Relaxed structures from a DFT study of these cases:
- Si vacancy in RhSi (P213)
- interstitial Si in RhSi (P213)
- Rh vacancy in RhSi (P213)
- Rh on Si's site in RhSi (P213)
- Si on Rh's site paired with interstitial Rh in RhSi (P213)
- Si on Rh's site in RhSi (P213)

They can include metastable forms and reference structures, such as a clean host or a free molecule. Learned potentials proposed many of the starting structures, and made any amorphous part.

A periodic cell (Rh65Si63), relaxed in r2SCAN:
128
Lattice="9.3657 9.3657 0 9.3657 0 9.3657 9.3657 -9.3657 0" pbc="T T T"
Rh 10.037 -8.743 0.56
Rh 5.372 -3.959 0.694
Rh 14.775 -3.963 0.718
Rh 10.071 -3.944 0.689
Si 6.262 -1.59 0.739
Si 10.962 -1.605 0.749
Si 15.674 -1.588 0.746
Rh 5.347 0.717 0.733
Rh 10.075 0.718 0.712
Rh 14.767 0.712 0.717
Si 6.272 3.076 0.748
Si 10.963 3.084 0.721
Si 15.62 3.102 0.707
Rh 10.08 5.381 0.699
Si 10.984 7.746 0.734
Si 10.899 -6.362 0.868
Rh 8.537 -6.196 1.512
Si 7.732 -3.913 1.581
Si 12.467 -3.919 1.572
Rh 3.957 -1.645 1.631
Rh 8.636 -1.617 1.624
Rh 13.348 -1.624 1.631
Rh 18.042 -1.633 1.628
Si 7.746 0.744 1.598
Si 12.451 0.741 1.598
Rh 8.651 3.056 1.626
Rh 13.324 3.057 1.611
Si 7.774 5.436 1.606
Si 12.442 5.416 1.597
Rh 13.341 -6.312 1.652
Si 2.941 0.778 1.674
Si 17.257 0.807 1.677
Rh 11.086 -5.242 3.012
Rh 10.992 -0.707 3.046
Rh 15.704 -0.686 3.031
Rh 10.989 3.969 3.05
Rh 15.651 3.993 3.046
Rh 15.692 -5.382 3.054
Si 14.813 -3.054 3.084
Si 10.095 -3.048 3.08
Rh 20.395 -0.858 3.103
Rh 6.313 -0.717 3.057
Si 5.444 1.596 3.08
Si 10.101 1.606 3.076
Si 14.755 1.602 3.07
Rh 19.449 1.627 3.057
Si 10.106 6.263 3.086
Si 14.791 6.281 3.078
Si 8.624 -0.744 3.941
Si 13.317 -0.732 3.932
Si 18.065 -0.598 3.903
Si 18.069 3.814 3.874
Si 13.312 3.933 3.937
Si 8.623 3.961 3.938
Si 13.329 8.596 3.949
Rh 12.566 -7.788 4.004
Si 13.326 -5.417 3.959
Rh 7.742 -3.059 3.97
Rh 12.428 -3.011 4.003
Rh 17.124 -3.006 3.965
Rh 7.738 1.632 3.964
Rh 12.414 1.636 3.967
Rh 12.454 6.277 3.989
Rh 16.951 1.669 4.059
Si 20.295 3.008 5.28
Rh 14.795 -8.673 5.429
Si 15.656 -6.28 5.417
Rh 10.056 -3.998 5.368
Rh 14.78 -3.954 5.378
Rh 19.447 -3.971 5.399
Si 10.957 -1.61 5.414
Si 15.669 -1.579 5.422
Rh 10.072 0.715 5.389
Rh 14.719 0.68 5.403
Si 10.966 3.084 5.426
Si 15.627 3.11 5.441
Rh 14.764 5.394 5.406
Si 15.664 7.75 5.423
Si 20.34 -1.622 5.451
Rh 19.495 0.678 5.54
Rh 13.352 -6.314 6.297
Rh 18.015 -6.295 6.299
Si 12.447 -3.961 6.261
Si 17.13 -3.92 6.272
Rh 8.656 -1.641 6.306
Rh 13.35 -1.642 6.325
Rh 18.021 -1.615 6.327
Rh 22.72 -1.647 6.329
Si 7.774 0.745 6.287
Si 17.124 0.723 6.301
Si 21.842 0.733 6.304
Si 12.439 0.75 6.292
Rh 18.019 3.03 6.315
Rh 13.331 3.051 6.322
Si 12.448 5.409 6.298
Si 17.136 5.399 6.27
Rh 15.666 -5.377 7.713
Rh 20.361 -5.4 7.741
Rh 11.028 -0.72 7.694
Rh 25.044 -0.724 7.739
Si 10.106 1.612 7.731
Rh 20.356 3.949 7.688
Rh 15.67 3.963 7.75
Si 19.475 6.26 7.736
Si 14.781 -3.074 7.756
Si 19.469 -3.084 7.766
Rh 15.661 -0.696 7.755
Rh 20.38 -0.747 7.77
Si 14.761 1.598 7.788
Si 19.477 1.601 7.785
Si 24.157 1.604 7.766
Si 14.798 6.275 7.773
Rh 17.08 -7.729 8.626
Si 17.971 -5.391 8.595
Rh 12.403 -3.072 8.636
Rh 17.084 -3.031 8.641
Si 13.287 -0.74 8.644
Si 17.988 -0.735 8.631
Si 22.689 -0.741 8.638
Si 13.295 3.936 8.649
Si 17.997 3.934 8.612
Si 22.663 3.942 8.602
Rh 17.109 6.298 8.645
Si 17.963 8.606 8.602
Rh 21.796 -3.057 8.653
Rh 17.09 1.628 8.667
Rh 21.79 1.625 8.653
Rh 12.393 1.651 8.68

A periodic cell (Rh63Si65), relaxed in r2SCAN:
128
Lattice="9.3657 9.3657 0 9.3657 0 9.3657 9.3657 -9.3657 0" pbc="T T T"
Rh 10.065 -8.662 0.732
Si 10.784 -6.285 0.656
Rh 14.614 -4.162 0.732
Rh 5.404 -3.964 0.72
Rh 10.071 -3.937 0.73
Si 6.289 -1.604 0.732
Si 10.96 -1.575 0.725
Si 15.658 -1.587 0.741
Rh 10.096 0.731 0.73
Rh 14.774 0.724 0.723
Si 6.436 3.069 0.701
Si 10.976 3.083 0.738
Si 15.642 3.078 0.744
Rh 10.075 5.396 0.713
Si 10.953 7.746 0.735
Rh 5.366 0.852 0.768
Si 13.345 -6.324 1.639
Si 7.748 -3.927 1.61
Si 12.363 -3.762 1.601
Rh 3.986 -1.63 1.606
Rh 8.646 -1.616 1.619
Rh 13.366 -1.611 1.609
Rh 18.001 -1.634 1.627
Si 3.042 0.586 1.612
Si 7.78 0.745 1.613
Si 12.451 0.746 1.603
Si 17.117 0.729 1.613
Rh 8.652 3.076 1.645
Rh 13.327 3.061 1.62
Si 7.741 5.402 1.616
Si 12.445 5.412 1.598
Rh 8.633 -6.292 1.659
Rh 11.183 -5.416 2.908
Rh 15.536 -5.452 3.025
Rh 6.32 -0.72 3.043
Si 10.108 -3.071 3.082
Si 14.773 -3.082 3.094
Rh 20.332 -0.764 3.08
Rh 11.001 -0.723 3.057
Rh 15.669 -0.73 3.075
Si 5.467 1.556 3.126
Si 10.111 1.597 3.086
Si 14.791 1.598 3.084
Si 19.47 1.588 3.067
Rh 10.987 3.962 3.063
Rh 15.664 3.958 3.068
Si 10.095 6.265 3.079
Si 14.793 6.277 3.085
Rh 12.475 -7.709 3.828
Rh 17.089 -3.104 3.947
Si 8.637 -0.745 3.949
Si 8.626 3.949 3.948
Si 13.31 3.937 3.935
Si 13.32 8.608 3.936
Rh 7.743 -3.055 3.971
Rh 12.438 -3.042 3.978
Si 17.984 -0.754 3.952
Si 13.32 -0.728 3.953
Rh 7.743 1.639 3.979
Rh 12.43 1.614 3.958
Rh 17.118 1.607 3.962
Si 17.976 3.94 3.951
Rh 12.437 6.292 3.95
Si 13.319 -5.385 4.095
Rh 10.099 -4.01 5.341
Rh 14.749 -8.663 5.402
Si 15.643 -6.297 5.439
Rh 19.451 -3.955 5.404
Rh 14.787 -3.944 5.446
Si 10.976 -1.599 5.431
Si 15.659 -1.596 5.435
Si 20.336 -1.609 5.424
Rh 10.078 0.711 5.402
Rh 14.782 0.72 5.411
Rh 19.493 0.734 5.381
Si 10.95 3.072 5.407
Si 15.66 3.068 5.41
Si 20.352 3.066 5.399
Rh 14.764 5.387 5.405
Si 15.655 7.751 5.427
Rh 13.313 -6.329 6.311
Rh 18.004 -6.304 6.305
Si 12.441 -3.93 6.301
Si 17.131 -3.948 6.29
Rh 8.677 -1.654 6.336
Rh 13.333 -1.612 6.316
Rh 18.001 -1.612 6.294
Rh 22.692 -1.623 6.297
Si 7.768 0.733 6.296
Si 12.448 0.731 6.269
Si 17.142 0.729 6.278
Si 21.805 0.734 6.285
Rh 13.315 3.022 6.292
Rh 18.023 3.055 6.294
Si 12.432 5.429 6.257
Si 17.138 5.413 6.281
Rh 20.325 -5.414 7.729
Rh 20.344 -0.722 7.744
Rh 25.043 -0.721 7.737
Rh 15.685 3.95 7.724
Rh 20.358 3.969 7.734
Rh 15.657 -5.414 7.755
Si 14.786 -3.072 7.782
Si 19.459 -3.071 7.753
Rh 11.032 -0.659 7.757
Rh 15.654 -0.7 7.786
Si 10.094 1.599 7.767
Si 14.8 1.615 7.763
Si 19.489 1.602 7.754
Si 24.157 1.595 7.77
Si 14.789 6.28 7.753
Si 19.473 6.281 7.766
Si 13.308 4.025 8.443
Si 17.964 -5.41 8.619
Rh 17.111 -3.062 8.637
Rh 21.802 -3.048 8.618
Si 13.323 -0.718 8.646
Si 17.997 -0.742 8.629
Si 22.682 -0.726 8.608
Rh 17.153 1.601 8.625
Rh 21.792 1.619 8.646
Si 18.008 3.947 8.612
Si 22.671 3.943 8.635
Si 17.987 8.616 8.634
Rh 17.111 -7.741 8.66
Rh 12.419 -3.052 8.652
Rh 17.048 6.29 8.691
Rh 12.439 1.774 8.844
